Relaxed structures: Ta3ReS6Se2

In Ta3ReS6Se2, one Se atom in 4 was replaced by P or Sb. All runs used one cell of 24 atoms, in which the atoms and the lattice relaxed.

Ta3ReS6Se2 (Cm), relaxed in r2SCAN+D3(BJ):
{"group": "Cm", "cell": {"a": 6.581, "b": 25.002, "c": 3.294, "beta": 120.03}, "sites": [["Re", "2a", 0.4895, 0, 0.9893], ["S", "4b", 0.1574, 0.1885, 0.6575], ["S", "4b", 0.3141, 0.4383, 0.3139], ["S", "4b", 0.3271, 0.0604, 0.3269], ["Se", "4b", 0.1564, 0.3192, 0.6565], ["Ta", "2a", 0.4889, 0.5, 0.9887], ["Ta", "4b", 0.4908, 0.2502, 0.991]]}

Ta3ReS6Se2 (Cm), relaxed in rVV10:
{"group": "Cm", "cell": {"a": 6.674, "b": 25.076, "c": 3.342, "beta": 120.04}, "sites": [["Re", "2a", 0.4898, 0, 0.9899], ["S", "4b", 0.1573, 0.1877, 0.6573], ["S", "4b", 0.315, 0.4376, 0.3151], ["S", "4b", 0.3268, 0.0612, 0.3269], ["Se", "4b", 0.1558, 0.3204, 0.6558], ["Ta", "2a", 0.4889, 0.5, 0.989], ["Ta", "4b", 0.4906, 0.2503, 0.9904]]}

Ta3ReS6Se2 (Cm), relaxed in r2SCAN+D3(BJ)-ATM:
{"group": "Cm", "cell": {"a": 6.59, "b": 25.279, "c": 3.298, "beta": 120.03}, "sites": [["Re", "2a", 0.4894, 0, 0.9896], ["S", "4b", 0.1573, 0.1892, 0.6572], ["S", "4b", 0.3139, 0.4389, 0.3141], ["S", "4b", 0.3271, 0.0598, 0.3273], ["Se", "4b", 0.1566, 0.3185, 0.6564], ["Ta", "2a", 0.489, 0.5, 0.9891], ["Ta", "4b", 0.4908, 0.2501, 0.9906]]}

Ta3ReS6Se2 (Cm), relaxed in HSE06+D3(BJ):
{"group": "Cm", "cell": {"a": 6.486, "b": 23.901, "c": 3.248, "beta": 120.03}, "sites": [["Re", "2a", 0.0105, 0.5, 0.0105], ["S", "4b", 0.1734, 0.437, 0.6733], ["S", "4b", 0.1861, 0.0646, 0.6861], ["S", "4b", 0.3419, 0.3149, 0.3418], ["Se", "4b", 0.3438, 0.178, 0.3438], ["Ta", "2a", 0.012, 0, 0.012], ["Ta", "4b", 0.0087, 0.2496, 0.0089]]}

P substituting for Se in Ta3ReS6Se2 (Cm), 1 in 4, relaxed in r2SCAN+D3(BJ):
24
Lattice="-3.2892 0.0137 -5.6961 -3.2905 -0.0136 5.6969 1.6445 12.3494 2.8195" pbc="T T T"
S -3.289 1.555 -3.828
Se -3.29 4.441 -1.978
S -3.289 7.634 -1.979
S -4.943 1.588 -1.049
S -1.636 1.587 -1.05
S -1.646 10.886 -1.007
Ta -3.29 0.047 -0.056
Ta -3.292 6.127 -0.031
S -4.933 4.575 0.879
S -1.648 4.578 0.879
Se -4.943 7.861 0.866
Se -1.637 7.858 0.865
S -3.286 10.849 1.762
S -0.004 10.848 1.764
S -3.291 1.552 1.879
Re -4.934 0.035 2.796
Re -1.646 0.038 2.795
Ta -4.858 6.111 2.768
Ta -1.721 6.111 2.77
S -3.291 7.731 3.731
P -3.293 4.501 3.76
S -1.644 10.878 4.685
Ta -3.29 0.02 5.64
Ta -3.288 6.076 5.558

P substituting for Se in Ta3ReS6Se2 (Cm), 1 in 4, relaxed in rVV10:
24
Lattice="-3.3339 0.0105 -5.7781 -3.3333 -0.0108 5.7778 1.6674 12.4084 2.8667" pbc="T T T"
S -3.333 1.57 -3.889
Se -3.333 4.417 -2.004
S -3.334 7.718 -2.001
S -5.01 1.602 -1.063
S -1.658 1.601 -1.063
S -1.668 10.908 -1.019
Ta -3.334 0.039 -0.058
Ta -3.332 6.161 -0.061
S -4.992 4.596 0.897
S -1.673 4.595 0.898
Se -5.006 7.924 0.882
Se -1.661 7.924 0.883
S -3.329 10.875 1.797
S -0.004 10.875 1.8
S -3.335 1.569 1.904
Re -5.002 0.027 2.835
Re -1.666 0.031 2.835
Ta -4.947 6.155 2.829
Ta -1.719 6.153 2.829
P -3.333 4.525 3.792
S -3.332 7.785 3.785
S -1.665 10.906 4.756
Ta -3.333 0.014 5.719
Ta -3.332 6.103 5.651

P substituting for Se in Ta3ReS6Se2 (Cm), 1 in 4, relaxed in r2SCAN+D3(BJ)-ATM:
24
Lattice="-3.2928 0.0137 -5.7036 -3.294 -0.0139 5.7042 1.6468 12.4835 2.8232" pbc="T T T"
S -3.292 1.557 -3.832
Se -3.294 4.502 -1.98
S -3.292 7.699 -1.982
S -4.947 1.588 -1.05
S -1.639 1.588 -1.051
S -1.647 11.021 -1.008
Ta -3.293 0.046 -0.056
Ta -3.296 6.192 -0.034
S -4.938 4.644 0.879
S -1.649 4.647 0.879
Se -4.947 7.929 0.867
Se -1.639 7.926 0.867
S -3.29 10.983 1.764
S -0.003 10.982 1.765
S -3.294 1.551 1.882
Re -4.94 0.035 2.8
Re -1.647 0.038 2.799
Ta -4.863 6.176 2.772
Ta -1.721 6.177 2.775
S -3.294 7.796 3.734
P -3.297 4.567 3.763
S -1.646 11.012 4.692
Ta -3.294 0.021 5.648
Ta -3.291 6.145 5.565

Sb substituting for Se in Ta3ReS6Se2 (Cm), 1 in 4, relaxed in r2SCAN+D3(BJ):
24
Lattice="-3.2428 0.0122 -5.6883 -3.2497 -0.0112 5.6923 1.6196 12.9451 2.8185" pbc="T T T"
S -3.24 1.447 -3.795
Se -3.255 4.782 -1.976
S -3.245 8.14 -2.011
S -4.857 1.463 -1.026
S -1.626 1.462 -1.028
S -1.621 11.35 -0.988
Ta -3.257 6.577 -0.114
Re -3.248 12.863 -0.057
S -4.868 5.064 0.868
S -1.636 5.068 0.867
Se -4.882 8.322 0.868
Se -1.62 8.325 0.863
S -3.251 11.303 1.782
S 0.007 11.303 1.781
S -3.244 1.419 1.88
Ta -4.831 6.629 2.776
Ta -1.664 6.634 2.772
Ta -1.622 12.841 2.785
Ta -4.868 12.862 2.79
S -3.25 8.205 3.686
Sb -3.258 4.396 3.771
S -1.625 11.326 4.703
Ta -3.257 6.628 5.514
Re -3.244 12.851 5.633

Sb substituting for Se in Ta3ReS6Se2 (Cm), 1 in 4, relaxed in rVV10:
24
Lattice="-3.2899 0.0097 -5.7686 -3.2943 -0.0087 5.7711 1.6431 13.0119 2.8643" pbc="T T T"
S -3.288 1.472 -3.856
Se -3.297 4.773 -1.997
S -3.292 8.198 -2.03
S -4.926 1.486 -1.043
S -1.652 1.485 -1.044
S -1.646 11.39 -1.003
Ta -3.299 6.606 -0.111
S -4.936 5.076 0.888
S -1.656 5.079 0.887
Se -4.947 8.391 0.885
Se -1.644 8.393 0.882
S -3.299 11.347 1.812
S 0.006 11.346 1.811
S -3.291 1.444 1.897
Ta -4.903 6.666 2.823
Ta -1.685 6.67 2.821
Ta -4.939 12.93 2.829
Ta -1.647 12.906 2.825
S -3.295 8.266 3.746
Sb -3.297 4.388 3.813
S -1.648 11.369 4.768
Ta -3.3 6.663 5.604
Re -3.291 12.919 5.714
Re -0.005 12.919 5.712

Sb substituting for Se in Ta3ReS6Se2 (Cm), 1 in 4, relaxed in r2SCAN+D3(BJ)-ATM:
24
Lattice="-3.2469 0.0115 -5.696 -3.2526 -0.0107 5.6993 1.6218 13.1101 2.8241" pbc="T T T"
S -3.244 1.438 -3.8
Se -3.259 4.869 -1.978
S -3.249 8.226 -2.015
S -4.863 1.457 -1.029
S -1.627 1.456 -1.03
S -1.623 11.506 -0.987
Ta -3.26 6.669 -0.115
Re -3.249 13.02 -0.055
S -4.873 5.158 0.868
S -1.638 5.162 0.867
Se -4.887 8.415 0.87
Se -1.622 8.416 0.865
S -3.253 11.461 1.786
S 0.006 11.46 1.785
S -3.247 1.412 1.885
Ta -4.836 6.717 2.78
Ta -1.666 6.721 2.776
Ta -4.873 13.019 2.796
Ta -1.624 13.001 2.792
S -3.253 8.293 3.689
Sb -3.262 4.478 3.778
S -1.625 11.485 4.712
Ta -3.26 6.72 5.521
Re -3.248 13.008 5.643

Sb substituting for Se in Ta3ReS6Se2 (Cm), 1 in 4, relaxed in HSE06+D3(BJ):
24
Lattice="-3.1915 0.0151 -5.5919 -3.1933 -0.0141 5.5929 1.5938 12.3668 2.7629" pbc="T T T"
S -3.192 1.467 -3.73
Se -3.197 4.484 -1.954
S -3.19 7.866 -1.977
S -4.776 1.477 -1.007
S -1.609 1.476 -1.008
S -1.6 10.785 -0.981
Ta -3.195 6.267 -0.123
S -4.785 4.728 0.843
S -1.6 4.731 0.844
Se -4.791 8.018 0.848
Se -1.594 8.02 0.845
S -3.203 10.736 1.739
S 0.005 10.733 1.739
S -3.194 1.431 1.84
Ta -4.751 6.337 2.723
Ta -1.628 6.339 2.723
Ta -1.599 12.267 2.729
S -3.193 7.923 3.624
Sb -3.199 4.111 3.696
S -1.599 10.757 4.615
Ta -3.193 6.333 5.426
Re -3.194 12.285 5.525
Re -0.006 12.286 5.525
Ta -1.6 12.282 8.326
